Relaxed crystal structures

Gd8Al7SbO24 (P-1), relaxed in r2SCAN:
{"group": "P-1", "cell": {"a": 7.617, "b": 7.628, "c": 9.241, "alpha": 113.63, "beta": 113.35, "gamma": 91.54}, "sites": [["Gd", "2i", 0.1353, 0.5946, 0.7437], ["Gd", "2i", 0.1487, 0.0893, 0.7403], ["Gd", "2i", 0.3371, 0.3863, 0.2494], ["Gd", "2i", 0.3534, 0.9125, 0.2549], ["Al", "1a", 0, 0, 0], ["Al", "1c", 0, 0.5, 0], ["Al", "1d", 0.5, 0, 0], ["Al", "2i", 0.2474, 0.2501, 0.4944], ["Al", "2i", 0.254, 0.7483, 0.4988], ["Sb", "1e", 0.5, 0.5, 0], ["O", "2i", 0.0189, 0.2302, 0.5384], ["O", "2i", 0.0302, 0.7325, 0.9601], ["O", "2i", 0.0966, 0.0812, 0.25], ["O", "2i", 0.1852, 0.4773, 0.4471], ["O", "2i", 0.1906, 0.4144, 0.9354], ["O", "2i", 0.1911, 0.6535, 0.2522], ["O", "2i", 0.2646, 0.0675, 0.0363], ["O", "2i", 0.3077, 0.0197, 0.5392], ["O", "2i", 0.3213, 0.8356, 0.7459], ["O", "2i", 0.3955, 0.4315, 0.7215], ["O", "2i", 0.4746, 0.2612, 0.4487], ["O", "2i", 0.4823, 0.8042, 0.0592]]}

Gd8CoAl7O24 (P-1), relaxed in r2SCAN:
{"group": "P-1", "cell": {"a": 7.465, "b": 7.466, "c": 9.106, "alpha": 113.99, "beta": 113.77, "gamma": 90.69}, "sites": [["Gd", "2i", 0.098, 0.1405, 0.7498], ["Gd", "2i", 0.1082, 0.6534, 0.7518], ["Gd", "2i", 0.3916, 0.8526, 0.2508], ["Gd", "2i", 0.3988, 0.3596, 0.2491], ["Co", "1a", 0, 0, 0], ["Al", "1c", 0, 0.5, 0], ["Al", "1d", 0.5, 0, 0], ["Al", "1e", 0.5, 0.5, 0], ["Al", "2i", 0.2499, 0.749, 0.5], ["Al", "2i", 0.2506, 0.2508, 0.5026], ["O", "2i", 0.0193, 0.805, 0.5391], ["O", "2i", 0.0592, 0.7703, 0.042], ["O", "2i", 0.0809, 0.5945, 0.2496], ["O", "2i", 0.1573, 0.1724, 0.2515], ["O", "2i", 0.2302, 0.0176, 0.9581], ["O", "2i", 0.2343, 0.5195, 0.5398], ["O", "2i", 0.2655, 0.9799, 0.4611], ["O", "2i", 0.2691, 0.4841, 0.039], ["O", "2i", 0.346, 0.3298, 0.7508], ["O", "2i", 0.4196, 0.9037, 0.7505], ["O", "2i", 0.4445, 0.731, 0.9609], ["O", "2i", 0.4809, 0.6957, 0.4608]]}

Gd8MnAl7O24 (P-1), relaxed in r2SCAN:
{"group": "P-1", "cell": {"a": 7.469, "b": 7.574, "c": 9.113, "alpha": 113.81, "beta": 113.74, "gamma": 91.22}, "sites": [["Gd", "2i", 0.1439, 0.5955, 0.7488], ["Gd", "2i", 0.1536, 0.1102, 0.7496], ["Gd", "2i", 0.3457, 0.3965, 0.2511], ["Gd", "2i", 0.3572, 0.9014, 0.25], ["Mn", "1a", 0, 0, 0], ["Al", "1c", 0, 0.5, 0], ["Al", "1d", 0.5, 0, 0], ["Al", "1e", 0.5, 0.5, 0], ["Al", "2i", 0.2506, 0.7515, 0.5014], ["Al", "2i", 0.2517, 0.2508, 0.5017], ["O", "2i", 0.02, 0.7104, 0.9531], ["O", "2i", 0.0209, 0.2344, 0.5407], ["O", "2i", 0.096, 0.0769, 0.2543], ["O", "2i", 0.1737, 0.66, 0.2532], ["O", "2i", 0.1943, 0.4807, 0.4606], ["O", "2i", 0.2334, 0.4374, 0.961], ["O", "2i", 0.2732, 0.0628, 0.0432], ["O", "2i", 0.3078, 0.0214, 0.5424], ["O", "2i", 0.3274, 0.8479, 0.751], ["O", "2i", 0.4051, 0.4195, 0.75], ["O", "2i", 0.4788, 0.2662, 0.4585], ["O", "2i", 0.4786, 0.7703, 0.0383]]}

Gd8MnAl7O24 (P-1), relaxed in HSE06:
{"group": "P-1", "cell": {"a": 7.472, "b": 7.572, "c": 9.095, "alpha": 113.78, "beta": 113.7, "gamma": 91.41}, "sites": [["Gd", "2i", 0.1449, 0.5939, 0.7489], ["Gd", "2i", 0.1553, 0.1091, 0.7496], ["Gd", "2i", 0.3443, 0.3973, 0.2508], ["Gd", "2i", 0.3565, 0.9026, 0.2499], ["Mn", "1a", 0, 0, 0], ["Al", "1c", 0, 0.5, 0], ["Al", "1d", 0.5, 0, 0], ["Al", "1e", 0.5, 0.5, 0], ["Al", "2i", 0.2514, 0.2506, 0.5012], ["Al", "2i", 0.2506, 0.7514, 0.5013], ["O", "2i", 0.0212, 0.2331, 0.5409], ["O", "2i", 0.0209, 0.7102, 0.953], ["O", "2i", 0.0957, 0.0756, 0.2531], ["O", "2i", 0.1749, 0.6597, 0.2533], ["O", "2i", 0.1926, 0.4804, 0.4599], ["O", "2i", 0.2333, 0.4362, 0.9605], ["O", "2i", 0.2734, 0.0636, 0.0435], ["O", "2i", 0.3091, 0.0214, 0.5425], ["O", "2i", 0.3263, 0.8477, 0.7508], ["O", "2i", 0.405, 0.4204, 0.7498], ["O", "2i", 0.4783, 0.2671, 0.4578], ["O", "2i", 0.4781, 0.7706, 0.0389]]}

Gd8CoAl7O24 (P-1), relaxed in HSE06:
{"group": "P-1", "cell": {"a": 7.462, "b": 7.463, "c": 9.091, "alpha": 113.92, "beta": 113.74, "gamma": 90.87}, "sites": [["Gd", "2i", 0.0969, 0.1414, 0.7499], ["Gd", "2i", 0.1075, 0.6543, 0.7516], ["Gd", "2i", 0.3924, 0.8505, 0.2506], ["Gd", "2i", 0.4005, 0.3586, 0.2493], ["Co", "1a", 0, 0, 0], ["Al", "1c", 0, 0.5, 0], ["Al", "1d", 0.5, 0, 0], ["Al", "1e", 0.5, 0.5, 0], ["Al", "2i", 0.2504, 0.2506, 0.502], ["Al", "2i", 0.2499, 0.7492, 0.5], ["O", "2i", 0.0196, 0.8065, 0.5397], ["O", "2i", 0.0599, 0.7709, 0.042], ["O", "2i", 0.0799, 0.5948, 0.2496], ["O", "2i", 0.1565, 0.1729, 0.2508], ["O", "2i", 0.2295, 0.0181, 0.958], ["O", "2i", 0.2332, 0.5198, 0.5401], ["O", "2i", 0.2665, 0.9797, 0.4605], ["O", "2i", 0.2694, 0.4833, 0.0396], ["O", "2i", 0.3459, 0.3289, 0.7506], ["O", "2i", 0.4205, 0.9038, 0.7505], ["O", "2i", 0.4433, 0.7308, 0.9604], ["O", "2i", 0.4806, 0.694, 0.4603]]}

Gd8BiAl7O24 (P-1), relaxed in r2SCAN:
{"group": "P-1", "cell": {"a": 7.641, "b": 7.661, "c": 9.264, "alpha": 113.69, "beta": 113.13, "gamma": 91.77}, "sites": [["Gd", "2i", 0.1478, 0.5852, 0.7446], ["Gd", "2i", 0.165, 0.1144, 0.75], ["Gd", "2i", 0.3521, 0.4138, 0.2611], ["Gd", "2i", 0.3658, 0.9054, 0.2574], ["Bi", "1a", 0, 0, 0], ["Al", "1c", 0, 0.5, 0], ["Al", "1d", 0.5, 0, 0], ["Al", "1e", 0.5, 0.5, 0], ["Al", "2i", 0.2452, 0.7515, 0.5013], ["Al", "2i", 0.2525, 0.2492, 0.5054], ["O", "2i", 0.02, 0.691, 0.9392], ["O", "2i", 0.0261, 0.239, 0.5527], ["O", "2i", 0.1062, 0.0641, 0.2825], ["O", "2i", 0.1805, 0.6648, 0.2551], ["O", "2i", 0.1916, 0.4796, 0.4604], ["O", "2i", 0.2363, 0.4304, 0.9646], ["O", "2i", 0.3045, 0.8463, 0.7474], ["O", "2i", 0.3162, 0.0224, 0.5546], ["O", "2i", 0.3166, 0.0892, 0.0703], ["O", "2i", 0.4028, 0.4178, 0.7496], ["O", "2i", 0.4686, 0.7668, 0.04], ["O", "2i", 0.481, 0.2707, 0.4619]]}

Gd8InAl7O24 (P-1), relaxed in r2SCAN:
{"group": "P-1", "cell": {"a": 7.566, "b": 7.567, "c": 9.193, "alpha": 113.72, "beta": 113.58, "gamma": 91.29}, "sites": [["Gd", "2i", 0.1445, 0.5906, 0.7468], ["Gd", "2i", 0.1594, 0.1115, 0.7499], ["Gd", "2i", 0.3515, 0.4036, 0.2563], ["Gd", "2i", 0.3623, 0.9024, 0.2538], ["In", "1a", 0, 0, 0], ["Al", "1c", 0, 0.5, 0], ["Al", "1d", 0.5, 0, 0], ["Al", "1e", 0.5, 0.5, 0], ["Al", "2i", 0.248, 0.7506, 0.5009], ["Al", "2i", 0.2512, 0.2492, 0.5028], ["O", "2i", 0.0198, 0.7075, 0.9491], ["O", "2i", 0.0233, 0.2367, 0.5469], ["O", "2i", 0.1014, 0.0716, 0.2689], ["O", "2i", 0.1754, 0.6596, 0.2526], ["O", "2i", 0.193, 0.4796, 0.4603], ["O", "2i", 0.2334, 0.4358, 0.9622], ["O", "2i", 0.2956, 0.0748, 0.0548], ["O", "2i", 0.3118, 0.0216, 0.5482], ["O", "2i", 0.317, 0.8453, 0.7484], ["O", "2i", 0.4038, 0.4188, 0.7498], ["O", "2i", 0.4745, 0.7681, 0.0397], ["O", "2i", 0.4808, 0.2684, 0.461]]}

Gd8Al7MoO24 (P-1), relaxed in r2SCAN:
{"group": "P-1", "cell": {"a": 7.544, "b": 7.546, "c": 9.169, "alpha": 113.69, "beta": 113.69, "gamma": 91.18}, "sites": [["Gd", "2i", 0.0929, 0.644, 0.7472], ["Gd", "2i", 0.0992, 0.1507, 0.7451], ["Gd", "2i", 0.3894, 0.3437, 0.2494], ["Gd", "2i", 0.403, 0.8606, 0.2524], ["Al", "1a", 0, 0, 0], ["Al", "1c", 0, 0.5, 0], ["Al", "1d", 0.5, 0, 0], ["Al", "2i", 0.2498, 0.2476, 0.4959], ["Al", "2i", 0.2512, 0.7482, 0.5008], ["Mo", "1e", 0.5, 0.5, 0], ["O", "2i", 0.0198, 0.3066, 0.5394], ["O", "2i", 0.0628, 0.2675, 0.0379], ["O", "2i", 0.08, 0.0956, 0.2496], ["O", "2i", 0.1596, 0.6729, 0.2517], ["O", "2i", 0.2112, 0.5189, 0.9507], ["O", "2i", 0.2318, 0.0188, 0.5387], ["O", "2i", 0.2638, 0.477, 0.4545], ["O", "2i", 0.2684, 0.9752, 0.0391], ["O", "2i", 0.3462, 0.8197, 0.7491], ["O", "2i", 0.4246, 0.3983, 0.7335], ["O", "2i", 0.4281, 0.2088, 0.9482], ["O", "2i", 0.4782, 0.1895, 0.453]]}

Gd8GaAl7O24 (P-1), relaxed in r2SCAN:
{"group": "P-1", "cell": {"a": 7.492, "b": 7.493, "c": 9.132, "alpha": 113.85, "beta": 113.8, "gamma": 90.86}, "sites": [["Gd", "2i", 0.0991, 0.6405, 0.7494], ["Gd", "2i", 0.1101, 0.1526, 0.7501], ["Gd", "2i", 0.3943, 0.3503, 0.2519], ["Gd", "2i", 0.4023, 0.8583, 0.2512], ["Ga", "1a", 0, 0, 0], ["Al", "1c", 0, 0.5, 0], ["Al", "1d", 0.5, 0, 0], ["Al", "1e", 0.5, 0.5, 0], ["Al", "2i", 0.2502, 0.2507, 0.5014], ["Al", "2i", 0.2496, 0.7504, 0.4997], ["O", "2i", 0.0205, 0.3072, 0.5422], ["O", "2i", 0.0616, 0.2774, 0.0439], ["O", "2i", 0.0783, 0.0968, 0.256], ["O", "2i", 0.1543, 0.6731, 0.2504], ["O", "2i", 0.2305, 0.5189, 0.9605], ["O", "2i", 0.2353, 0.021, 0.5417], ["O", "2i", 0.2664, 0.4802, 0.4607], ["O", "2i", 0.277, 0.9826, 0.0432], ["O", "2i", 0.3439, 0.8289, 0.7494], ["O", "2i", 0.4199, 0.4044, 0.7502], ["O", "2i", 0.4421, 0.2312, 0.9609], ["O", "2i", 0.4805, 0.1947, 0.4607]]}

Gd8Al7SiO24 (P-1), relaxed in r2SCAN:
{"group": "P-1", "cell": {"a": 7.442, "b": 7.446, "c": 9.093, "alpha": 114.12, "beta": 114.15, "gamma": 90}, "sites": [["Gd", "2i", 0.132, 0.1047, 0.7477], ["Gd", "2i", 0.1383, 0.6159, 0.7487], ["Gd", "2i", 0.3587, 0.8888, 0.2521], ["Gd", "2i", 0.3642, 0.391, 0.2512], ["Al", "1a", 0, 0, 0], ["Al", "1c", 0, 0.5, 0], ["Al", "1d", 0.5, 0, 0], ["Al", "2i", 0.2503, 0.7495, 0.4998], ["Al", "2i", 0.2515, 0.2517, 0.5019], ["Si", "1e", 0.5, 0.5, 0], ["O", "2i", 0.0045, 0.2331, 0.963], ["O", "2i", 0.015, 0.7388, 0.531], ["O", "2i", 0.0974, 0.5851, 0.2481], ["O", "2i", 0.1621, 0.1542, 0.2504], ["O", "2i", 0.2078, 0.9855, 0.4687], ["O", "2i", 0.234, 0.9594, 0.9641], ["O", "2i", 0.2792, 0.5438, 0.0362], ["O", "2i", 0.2953, 0.5179, 0.5377], ["O", "2i", 0.3419, 0.3522, 0.7623], ["O", "2i", 0.4049, 0.9118, 0.7518], ["O", "2i", 0.4819, 0.758, 0.4627], ["O", "2i", 0.494, 0.2792, 0.0353]]}
